Relaxed structures: amorphous Sn55Ga25In20 oxide

A learned potential made each cell by melting and quenching, and DFT then relaxed it at 0 K.

A cell of the glass, with its volume free (Ga9In7O64Sn20), relaxed in r2SCAN+rVV10:
100
Lattice="10.8022 0 0 0 10.8022 0 0 0 10.8022" pbc="T T T"
In 6.285 6.078 0.006
Sn 5.796 2.044 0.128
Ga 2.834 2.6 0.189
O 2.197 7.089 0.325
O 7.688 7.649 0.379
Sn 0.827 10.453 0.388
O 10.549 8.499 0.476
O 2.76 10.121 0.558
O 6.793 3.877 0.664
O 1.608 3.85 0.883
O 4.18 2.124 1.406
Sn 3.459 8.514 1.396
O 7.032 1.259 1.517
In 2.936 5.454 1.488
O 9.246 3.11 1.573
O 8.318 9.861 1.609
Sn 9.158 0.99 1.832
O 9.238 5.642 1.776
Sn 9.129 7.792 1.791
O 5.545 9.067 1.808
Sn 0.074 4.44 2.092
O 6.438 5.972 2.135
O 0.306 0.395 2.205
Sn 7.574 4.362 2.507
O 1.207 5.998 2.675
O 4.048 6.952 2.678
O 2.249 8.835 3.013
O 3.368 4.289 3.137
O 10.386 8.536 3.13
In 6.543 10.714 3.132
Sn 6.004 7.574 3.279
In 4.155 2.404 3.534
O 7.99 7.781 3.513
O 6.093 3.405 3.598
O 8.397 0.779 3.692
O 10.761 3.616 3.865
Ga 1.066 7.498 3.869
In 1.337 10.496 3.948
O 2.331 1.711 4.179
O 8.149 4.682 4.429
O 5.26 0.923 4.521
Sn 3.649 5.644 4.499
O 5.856 9.205 4.468
Ga 9.443 8.31 4.78
O 5.474 6.374 4.857
O 10.304 6.636 4.901
O 10.8 0.995 5.031
O 2.286 6.79 5.238
Sn 10 4.752 5.274
O 0.616 8.9 5.311
Ga 9.056 0.758 5.445
Sn 6.519 3.823 5.518
O 2.838 10.315 5.605
O 4.233 4.157 5.734
O 8.677 9.671 5.747
Sn 1.432 2.03 5.928
O 7.946 2.39 5.935
Sn 4.795 10.211 5.865
O 0.8 3.891 6.39
In 2.264 8.525 6.567
Ga 5.62 6.819 6.719
O 7.328 7.561 6.747
O 4.466 8.341 6.784
O 6.758 5.188 6.904
O 6.349 10.656 7.138
O 5.672 2.752 7.162
O 9.547 5.061 7.201
O 2.983 2.195 7.256
O 8.969 0.706 7.413
O 0.777 1.059 7.633
Sn 7.955 9.259 7.641
Sn 7.192 1.613 7.665
Sn 4.064 3.8 7.82
Ga 8.194 6.188 7.792
O 4.503 5.864 7.99
O 3.585 10.345 8.13
O 9.355 7.779 8.165
Sn 0.375 4.447 8.349
O 1.793 7.489 8.32
Ga 2.4 0.858 8.501
O 2.357 4.624 8.764
Ga 10.142 0.705 8.879
O 6.443 8.656 8.999
O 10.119 2.95 9.097
Ga 4.79 9.527 9.177
O 0.549 9.868 9.226
O 7.717 5.459 9.438
Sn 3.212 6.522 9.431
Sn 0.086 7.815 9.433
O 8.487 10.189 9.365
O 7.305 2.202 9.532
O 4.268 2.759 9.677
O 10.718 5.804 9.734
O 1.805 1.359 10.173
In 8.609 3.754 10.239
O 5.628 0.039 10.312
O 4.368 8.057 10.263
O 4.336 5.361 10.715
O 10.007 0.878 10.776
Sn 7.174 9.559 10.761

A cell of the glass, with its volume free (Ga9In7O64Sn20), relaxed in r2SCAN+rVV10:
100
Lattice="10.7627 0 0 0 10.7627 0 0 0 10.7627" pbc="T T T"
Sn 9.275 5.155 0.034
O 10.346 6.896 0.228
O 10.164 9.694 0.325
O 2.683 10.433 0.33
O 4.902 5.476 0.42
O 5.71 10.461 0.423
O 6.992 7.556 0.684
O 0.01 1.438 0.846
O 10.429 4.035 1.277
Ga 6.665 5.853 1.314
O 2.344 6.005 1.265
Ga 10.149 8.221 1.435
O 5.127 2.047 1.472
O 2.22 3.31 1.476
Sn 1.069 10.583 1.478
O 8.114 1.285 1.591
In 4.007 4.19 1.905
O 8.473 5.733 1.915
In 4.29 10.72 1.993
O 1.149 8.62 2.161
Ga 9.766 1.694 2.523
O 2.478 0.588 2.75
Sn 6.772 2.366 2.681
O 6.131 4.365 2.677
Sn 2.671 7.335 2.687
O 4.157 8.669 2.663
Sn 0.977 4.303 2.846
O 9.265 8.315 3.016
O 10.409 10.732 2.989
O 4.131 5.957 3.172
O 6.766 7.129 3.293
O 1.347 6.162 3.629
O 8.524 2.61 3.653
O 5.935 10.367 3.705
O 0.308 2.556 3.786
Sn 8.758 6.482 3.803
Ga 5.66 8.562 3.823
O 2.824 3.658 3.883
O 10.024 4.905 4.033
Sn 5.704 5.716 4.337
In 2.199 1.622 4.539
O 5.821 2.209 4.466
Sn 10.455 9.375 4.498
O 1.628 8.443 5.021
O 3.645 0.057 5.247
O 7.542 5.332 5.168
O 10.022 7.4 5.186
Sn 9.562 3.363 5.252
O 5.264 7.49 5.342
O 0.987 0.076 5.397
Sn 5.534 0.488 5.568
Ga 3.065 4.284 5.646
Sn 1.031 6.552 5.64
O 9.203 10.332 5.772
O 1.138 4.505 5.946
O 5.012 4.59 5.853
O 3.037 6.172 5.917
Ga 6.205 3.206 6.175
Ga 2.455 9.74 6.153
O 7.936 2.465 6.283
O 2.934 2.575 6.366
O 7.86 7.719 6.487
O 10.501 2.47 6.824
O 6.352 9.993 6.777
O 9.454 4.726 6.855
O 5.355 1.861 7.086
Sn 4.418 6.993 7.138
In 0.011 0.445 7.252
Sn 7.928 5.967 7.289
Sn 8.172 9.472 7.307
O 3.501 8.715 7.377
O 0.724 6.471 7.614
O 1.886 10.582 7.822
Sn 0.499 4.192 7.867
O 6.91 4.162 7.9
O 10.089 9.113 7.955
Ga 3.549 2.103 8.084
Sn 8.277 2.563 8.296
O 6.125 6.607 8.265
O 9.14 0.745 8.501
O 3.802 5.543 8.494
O 1.744 2.636 8.72
O 8.948 6.344 9.016
Sn 10.602 7.571 9.039
O 4.16 0.573 9.059
Sn 2.97 9.667 9.241
O 7.621 9.459 9.311
O 9.678 3.548 9.377
Sn 5.578 4.817 9.382
O 4.598 3.051 9.501
O 0.981 5.019 9.68
O 1.655 8.14 9.67
O 7.162 1.755 9.772
O 4.242 8.175 9.851
In 2.673 6.325 10.066
Ga 5.395 1.438 10.252
Sn 6.074 8.701 10.254
In 8.595 0.264 10.538
In 1 3.029 10.622
O 7.283 4.697 10.617

A cell of the glass, with its volume free (Ga9In7O62Sn19), relaxed in r2SCAN+rVV10:
97
Lattice="10.7034 0 0 0 10.7034 0 0 0 10.7034" pbc="T T T"
Sn 1.975 0.173 0.141
Sn 1.839 3.978 0.096
O 6.589 3.699 0.175
O 10.006 8.759 0.178
O 2.204 6.018 0.393
Ga 0.924 7.448 0.367
O 5.348 7.107 0.677
O 1.995 8.912 0.82
In 8.323 2.533 0.918
O 4.887 1.637 1.016
Ga 4.86 3.506 0.98
O 7.231 0.275 1.065
O 7.676 8.124 1.194
O 9.876 0.941 1.259
Sn 8.881 9.872 1.36
O 0.405 3.535 1.536
O 3.034 3.407 1.665
Sn 8.619 6.346 1.676
O 10.61 6.532 1.805
O 4.936 9.904 1.846
O 2.209 0.558 2.05
O 8.708 4.402 2.127
O 7.205 2.423 2.632
Ga 5.669 7.499 2.551
In 2.964 9.34 2.626
Sn 5.837 0.954 2.663
In 0.542 1.595 2.734
O 5.223 4.328 2.666
Sn 0.422 4.845 3.004
O 7.06 6.228 2.968
Ga 7.064 4.251 3.172
O 3.919 7.568 3.153
O 9.275 9.449 3.249
O 2.269 5.469 3.53
Sn 3.502 3.736 3.609
O 4.463 1.831 3.914
O 1.616 3.008 4.005
O 1.6 8.57 4.032
O 6.165 8.58 4.133
O 9.857 2.368 4.194
O 6.868 0.517 4.354
O 9.978 5.214 4.504
Ga 2.685 7.026 4.535
O 1.064 0.468 4.651
Sn 7.874 9.461 4.731
O 7.261 3.692 4.963
Sn 0.185 9.438 5.185
Sn 8.323 1.967 5.399
O 4.187 4.447 5.387
O 9.279 8.119 5.514
O 9.191 0.021 5.671
Sn 0.667 2.205 5.68
In 5.061 1.259 5.825
O 1.333 6.764 5.884
Ga 5.342 8.374 5.923
O 3.828 7.383 5.997
Ga 0.188 5.396 6.057
O 6.673 6.793 6.245
In 6.229 4.817 6.341
O 4.339 10.076 6.435
O 1.305 3.96 6.497
O 6.902 9.319 6.589
O 3.331 1.963 6.725
O 6.916 1.509 6.751
Ga 8.365 7.175 6.835
O 9.669 2.563 6.909
Sn 3.249 3.94 7.126
O 0.917 9.214 7.103
O 9.636 5.872 7.307
O 1.071 1.224 7.371
In 2.743 0.015 7.647
In 2.256 7.414 7.607
O 5.157 3.664 7.703
O 7.587 4.412 8.062
Sn 7.172 10.653 8.062
O 2.936 5.515 8.246
O 8.424 8.03 8.502
O 9.082 0.026 8.654
Sn 10.483 1.649 8.8
Sn 10.231 8.985 8.833
Sn 9.314 4.724 8.963
O 5.779 6.104 9.04
O 3.529 8.089 9.068
O 6.174 1.182 9.21
Ga 6.117 4.164 9.191
O 0.657 7.392 9.185
O 0.508 4.397 9.305
O 0.734 10.51 9.388
O 6.329 9.289 9.493
O 3.552 0.111 9.643
O 9.115 2.77 9.728
Sn 3.922 6.371 9.972
Sn 6.938 7.447 9.996
O 1.465 2.067 10.128
O 4.006 4.271 10.188
O 8.437 5.999 10.369
Sn 5.366 0.016 10.593
